Relaxed surfaces of K2VSbSe2S3 (Pm)

Miller indices refer to the conventional cell with roughly a = 6.7 Å, b = 9.2 Å, c = 9.0 Å, beta = 109.4°. A slab's termination, or an adsorbate's site, needn't be the most stable one. Unless it was free, the lattice is the bulk crystal's, which may come from another functional.

A (011) slab (8 K, 12 S, 4 Sb, 8 Se and 4 V atoms), relaxed in r2SCAN+rVV10 with the first 18 atoms held:
36
Lattice="6.6976 0 0 -2.9487 12.4679 0 0 0 25.2633" pbc="T T F"
Se -0.4 5.003 6.649
S -1.561 11.149 6.621
S 1.839 11.104 6.597
K -0.225 1.566 6.653
Sb 3.846 5.18 6.797
S 3.354 7.655 6.914
K 0.019 8.309 7.098
Se 3.113 1.859 7.226
V 0.162 11.981 7.44
V 3.361 7.288 9.098
S 3.347 5.081 9.265
K 3.532 10.959 9.499
Se 0.183 11.605 9.758
Sb 2.593 1.745 9.85
Se 0.122 1.812 9.924
K -0.007 5.182 9.972
S -1.61 8.089 9.97
S 1.693 8.136 10.022
S 1.807 4.434 12.799
S 5.119 4.51 12.838
K 3.533 7.423 12.81
Se 3.368 10.788 12.861
Sb 0.895 10.902 12.991
S 3.358 0.905 13.072
K -0.017 1.619 13.246
Se 0.193 7.615 13.49
V 0.147 5.284 13.725
V 3.364 0.616 15.279
S 0.411 10.868 15.488
K 3.499 4.292 15.716
Se 0.156 4.894 16.04
S 1.681 1.502 16.113
S 5.083 1.456 16.107
Sb -0.382 7.49 16.069
K 3.744 11.058 16.112
Se 3.859 7.637 16.158

A (011) slab with H added as an adsorbate (1 H, 8 K, 12 S, 4 Sb, 8 Se and 4 V atoms, net moment 1 μB), relaxed in r2SCAN+rVV10 with the first 18 atoms held:
37
Lattice="6.6976 0 0 -2.9487 12.4679 0 0 0 25.2633" pbc="T T F"
S 1.687 1.43 6.595
S 5.09 1.382 6.615
Se 3.865 7.561 6.627
K 3.744 10.987 6.636
Sb -0.377 7.427 6.727
Se 0.185 4.836 6.789
K 3.523 4.22 7.088
S 0.414 10.797 7.275
V 3.366 0.551 7.444
V 0.168 5.248 9.101
Se 0.183 7.581 9.308
K -0.007 1.577 9.478
S 3.347 0.881 9.639
Sb 0.902 10.865 9.772
Se 3.371 10.755 9.892
S 1.831 4.402 10.022
S 5.138 4.454 9.965
K 3.532 7.377 9.973
Se 0.449 1.722 12.812
K -0.005 5.046 12.806
S -1.572 7.927 12.796
S 1.736 8.103 12.757
Sb 2.934 1.686 12.989
K 3.848 10.89 13.056
Se 0.52 11.571 13.262
S 3.263 5.021 13.62
V 3.369 7.232 13.711
Se 3.227 1.824 15.642
K -0.017 8.247 15.624
V 0.115 11.917 15.585
S 3.361 7.663 15.882
S -1.792 11.159 16.027
K -0.114 1.707 16.065
Se -0.421 5.012 16.149
Sb 3.818 5.181 16.064
H 2.719 10.985 16.419
S 1.492 10.868 16.996

A (011) slab with H added as an adsorbate (1 H, 8 K, 12 S, 4 Sb, 8 Se and 4 V atoms, net moment 1 μB), relaxed in r2SCAN+rVV10 with the first 18 atoms held:
37
Lattice="6.6976 0 0 -2.9487 12.4679 0 0 0 25.2633" pbc="T T F"
Se -0.4 5.003 6.649
S -1.561 11.149 6.621
S 1.839 11.104 6.597
K -0.225 1.566 6.653
Sb 3.846 5.18 6.797
S 3.354 7.655 6.914
K 0.019 8.309 7.098
Se 3.113 1.859 7.226
V 0.162 11.981 7.44
V 3.361 7.288 9.098
S 3.347 5.081 9.265
K 3.532 10.959 9.499
Se 0.183 11.605 9.758
Sb 2.593 1.745 9.85
Se 0.122 1.812 9.924
K -0.007 5.182 9.972
S -1.61 8.089 9.97
S 1.693 8.136 10.022
S 1.743 4.428 12.739
S 5.058 4.479 12.759
K 3.47 7.417 12.791
Se 3.266 10.758 12.899
Sb 0.782 10.934 13.047
K -0.017 1.576 13.137
S 3.441 0.948 13.388
Se 0.12 7.576 13.519
V 0.071 5.239 13.684
S 0.308 10.754 15.537
V 3.056 0.521 15.573
K 3.378 4.213 15.571
Se 0.062 4.762 15.982
S 1.153 1.274 16.053
Sb -0.476 7.358 16.086
Se 3.76 7.466 16.15
K 3.587 10.767 16.149
H 5.668 1.378 16.464
S 4.439 1.507 17.04

A (011) slab with H added as an adsorbate (1 H, 8 K, 12 S, 4 Sb, 8 Se and 4 V atoms, net moment 1 μB), relaxed in r2SCAN+rVV10 with the first 18 atoms held:
37
Lattice="6.6976 0 0 -2.9487 12.4679 0 0 0 25.2633" pbc="T T F"
Se -0.4 5.003 6.649
S -1.561 11.149 6.621
S 1.839 11.104 6.597
K -0.225 1.566 6.653
Sb 3.846 5.18 6.797
S 3.354 7.655 6.914
K 0.019 8.309 7.098
Se 3.113 1.859 7.226
V 0.162 11.981 7.44
V 3.361 7.288 9.098
S 3.347 5.081 9.265
K 3.532 10.959 9.499
Se 0.183 11.605 9.758
Sb 2.593 1.745 9.85
Se 0.122 1.812 9.924
K -0.007 5.182 9.972
S -1.61 8.089 9.97
S 1.693 8.136 10.022
S 1.769 4.455 12.788
S 5.083 4.498 12.818
K 3.49 7.451 12.802
Se 3.294 10.821 12.854
Sb 0.812 10.942 12.989
S 3.303 0.926 13.167
K 0.027 1.626 13.201
Se 0.139 7.615 13.495
V 0.098 5.285 13.717
V 3.177 0.519 15.411
S 0.36 10.766 15.511
K 3.413 4.305 15.635
S 5.11 1.546 15.959
Se 0.097 4.88 16.03
Sb -0.431 7.477 16.069
K 3.689 10.965 16.063
Se 3.805 7.608 16.161
S 1.617 1.501 16.375
H 5.244 1.399 17.293

A (011) slab with H added as an adsorbate (1 H, 8 K, 12 S, 4 Sb, 8 Se and 4 V atoms, net moment 1 μB), relaxed in r2SCAN+rVV10 with the first 18 atoms held:
37
Lattice="6.6976 0 0 -2.9487 12.4679 0 0 0 25.2633" pbc="T T F"
S 1.687 1.43 6.595
S 5.09 1.382 6.615
Se 3.865 7.561 6.627
K 3.744 10.987 6.636
Sb -0.377 7.427 6.727
Se 0.185 4.836 6.789
K 3.523 4.22 7.088
S 0.414 10.797 7.275
V 3.366 0.551 7.444
V 0.168 5.248 9.101
Se 0.183 7.581 9.308
K -0.007 1.577 9.478
S 3.347 0.881 9.639
Sb 0.902 10.865 9.772
Se 3.371 10.755 9.892
S 1.831 4.402 10.022
S 5.138 4.454 9.965
K 3.532 7.377 9.973
Se 0.191 1.737 12.827
K 0.038 5.093 12.805
S -1.537 8.008 12.801
S 1.771 8.061 12.783
Sb 2.673 1.666 12.911
Se 0.213 11.547 13.065
K 3.524 10.888 13.165
S 3.393 5.024 13.591
V 3.447 7.234 13.717
V 0.353 12.016 15.424
Se 3.152 1.894 15.563
K 0.155 8.235 15.625
S 3.467 7.637 15.894
S -1.58 10.972 15.941
Sb 3.923 5.154 16.041
K -0.18 1.587 16.053
Se -0.317 4.963 16.154
S 1.913 11.046 16.384
H -1.723 11.114 17.274

A (011) slab with H added as an adsorbate (1 H, 8 K, 12 S, 4 Sb, 8 Se and 4 V atoms, net moment 1 μB), relaxed in r2SCAN+rVV10 with the first 18 atoms held:
37
Lattice="6.6976 0 0 -2.9487 12.4679 0 0 0 25.2633" pbc="T T F"
S 1.687 1.43 6.595
S 5.09 1.382 6.615
Se 3.865 7.561 6.627
K 3.744 10.987 6.636
Sb -0.377 7.427 6.727
Se 0.185 4.836 6.789
K 3.523 4.22 7.088
S 0.414 10.797 7.275
V 3.366 0.551 7.444
V 0.168 5.248 9.101
Se 0.183 7.581 9.308
K -0.007 1.577 9.478
S 3.347 0.881 9.639
Sb 0.902 10.865 9.772
Se 3.371 10.755 9.892
S 1.831 4.402 10.022
S 5.138 4.454 9.965
K 3.532 7.377 9.973
K 0.102 5.053 12.702
S -1.507 7.777 12.859
S 1.807 7.821 12.899
Se 0.124 11.392 12.948
Se 0.167 1.549 12.961
Sb 2.865 1.468 13.008
K 3.532 10.573 13.323
S 3.438 4.721 13.455
V 3.496 6.927 13.744
H 0.073 2.606 14.019
V 0.198 11.435 15.427
Se 3.119 1.441 15.567
K 0.166 7.822 15.82
Se -0.253 4.343 15.913
Sb 3.974 4.64 15.893
S 3.56 7.152 15.936
S 1.955 10.541 16.137
S -1.54 10.57 16.205
K 6.491 0.859 16.402

A (011) slab (8 K, 12 S, 4 Sb, 8 Se and 4 V atoms), relaxed in HSE06+D4 with the first 18 atoms held:
36
Lattice="6.6976 0 0 -2.9487 12.4679 0 0 0 25.2633" pbc="T T F"
S 1.687 1.43 6.595
S 5.09 1.382 6.615
Se 3.865 7.561 6.627
K 3.744 10.987 6.636
Sb -0.377 7.427 6.727
Se 0.185 4.836 6.789
K 3.523 4.22 7.088
S 0.414 10.797 7.275
V 3.366 0.551 7.444
V 0.168 5.248 9.101
Se 0.183 7.581 9.308
K -0.007 1.577 9.478
S 3.347 0.881 9.639
Sb 0.902 10.865 9.772
Se 3.371 10.755 9.892
S 1.831 4.402 10.022
S 5.138 4.454 9.965
K 3.532 7.377 9.973
K -0.021 5.087 12.808
S 1.736 8.055 12.825
Se 0.159 1.739 12.852
Sb 2.62 1.701 12.911
S -1.605 7.963 12.851
Se 0.202 11.59 12.951
K 3.564 10.892 13.197
S 3.313 5.008 13.599
V 3.381 7.207 13.742
V 0.188 11.927 15.266
Se 3.145 1.789 15.519
K 0.045 8.236 15.721
S 3.39 7.59 15.913
Sb 3.865 5.127 16.033
K -0.193 1.527 16.13
Se -0.387 4.957 16.116
S 1.848 11.046 16.092
S -1.516 11.094 16.072

A (011) slab with H added as an adsorbate (1 H, 8 K, 12 S, 4 Sb, 8 Se and 4 V atoms, net moment 1 μB), relaxed in HSE06+D4 with the first 18 atoms held:
37
Lattice="6.6976 0 0 -2.9487 12.4679 0 0 0 25.2633" pbc="T T F"
S 1.687 1.43 6.595
S 5.09 1.382 6.615
Se 3.865 7.561 6.627
K 3.744 10.987 6.636
Sb -0.377 7.427 6.727
Se 0.185 4.836 6.789
K 3.523 4.22 7.088
S 0.414 10.797 7.275
V 3.366 0.551 7.444
V 0.168 5.248 9.101
Se 0.183 7.581 9.308
K -0.007 1.577 9.478
S 3.347 0.881 9.639
Sb 0.902 10.865 9.772
Se 3.371 10.755 9.892
S 1.831 4.402 10.022
S 5.138 4.454 9.965
K 3.532 7.377 9.973
Se 0.474 1.698 12.813
K -0.022 5.01 12.81
S -1.589 7.895 12.817
S 1.751 8.091 12.792
Sb 2.946 1.688 12.969
K 3.873 10.887 13.038
Se 0.544 11.597 13.209
S 3.243 5.023 13.638
V 3.367 7.221 13.728
V 0.147 11.934 15.53
Se 3.258 1.834 15.6
K -0.015 8.234 15.651
S 3.368 7.647 15.888
S -1.742 11.186 15.986
K -0.073 1.736 16.051
Se -0.43 5.016 16.118
Sb 3.816 5.177 16.06
H 2.747 11.051 16.362
S 1.528 10.881 16.93

A (011) slab with H added as an adsorbate (1 H, 8 K, 12 S, 4 Sb, 8 Se and 4 V atoms, net moment 1 μB), relaxed in HSE06+D4 with the first 18 atoms held:
37
Lattice="6.6976 0 0 -2.9487 12.4679 0 0 0 25.2633" pbc="T T F"
S 1.687 1.43 6.595
S 5.09 1.382 6.615
Se 3.865 7.561 6.627
K 3.744 10.987 6.636
Sb -0.377 7.427 6.727
Se 0.185 4.836 6.789
K 3.523 4.22 7.088
S 0.414 10.797 7.275
V 3.366 0.551 7.444
V 0.168 5.248 9.101
Se 0.183 7.581 9.308
K -0.007 1.577 9.478
S 3.347 0.881 9.639
Sb 0.902 10.865 9.772
Se 3.371 10.755 9.892
S 1.831 4.402 10.022
S 5.138 4.454 9.965
K 3.532 7.377 9.973
Se 0.222 1.7 12.835
K 0.026 5.045 12.808
S -1.548 7.962 12.824
S 1.792 8.035 12.805
Sb 2.693 1.656 12.897
Se 0.248 11.559 13.036
K 3.554 10.875 13.134
S 3.378 5.01 13.6
V 3.447 7.208 13.728
V 0.396 12.02 15.393
Se 3.183 1.892 15.527
K 0.165 8.212 15.645
S 3.466 7.611 15.893
S -1.534 10.968 15.902
K -0.143 1.604 16.046
Sb 3.917 5.142 16.03
Se -0.332 4.963 16.127
S 1.941 11.052 16.346
H -1.655 11.122 17.233
